Relaxed structures: Fm-3m CaSe(100) on Fm-3m Xe(100)

1 cell of CaSe(100) on 1 of Xe(100), with [01-1] along [011]; the film is strained by +3.4% and +3.4% in the plane and −1.1% along its normal. The learned potential PET-MAD placed the film on the substrate, for up to three pairs of terminations. DFT then relaxed up to 6 Å on each side of the interface, with the rest of the substrate held and the rest of the film rigid, and the same atoms of each slab alone.

The interface (7 Ca, 7 Se and 6 Xe atoms), relaxed in r2SCAN+rVV10:
20
Lattice="4.3282 0 0 0 4.3282 0 0 0 50.4" pbc="T T F"
Xe 2.141 2.17 6.97
Xe 4.317 4.323 10.129
Xe 2.164 2.164 13.248
Xe 0 0 16.309
Xe 2.2 2.169 19.402
Xe 0.061 0.018 22.466
Se 2.287 2.186 25.794
Ca 0.125 0.022 25.937
Ca 2.29 2.189 28.747
Se 0.126 0.026 28.786
Ca 0.127 0.026 31.693
Se 2.292 2.191 31.693
Se 0.127 0.026 34.622
Ca 2.292 2.191 34.622
Ca 0.127 0.026 37.55
Se 2.292 2.191 37.55
Se 0.124 0.025 40.457
Ca 2.295 2.191 40.5
Ca 0.129 0.025 43.32
Se 2.291 2.189 43.429

The strained slab of Fm-3m CaSe(100) alone (7 Ca and 7 Se atoms), relaxed in r2SCAN+rVV10:
14
Lattice="4.3282 0 0 0 4.3282 0 0 0 30.72" pbc="T T F"
Se 2.293 2.195 6.552
Ca 0.132 0.029 6.663
Se 0.128 0.031 9.523
Ca 2.295 2.194 9.482
Ca 0.133 0.03 12.432
Se 2.297 2.194 12.432
Se 0.133 0.03 15.36
Ca 2.297 2.194 15.36
Ca 0.133 0.03 18.289
Se 2.297 2.194 18.289
Se 0.131 0.029 21.196
Ca 2.301 2.195 21.239
Ca 0.135 0.028 24.058
Se 2.297 2.193 24.168
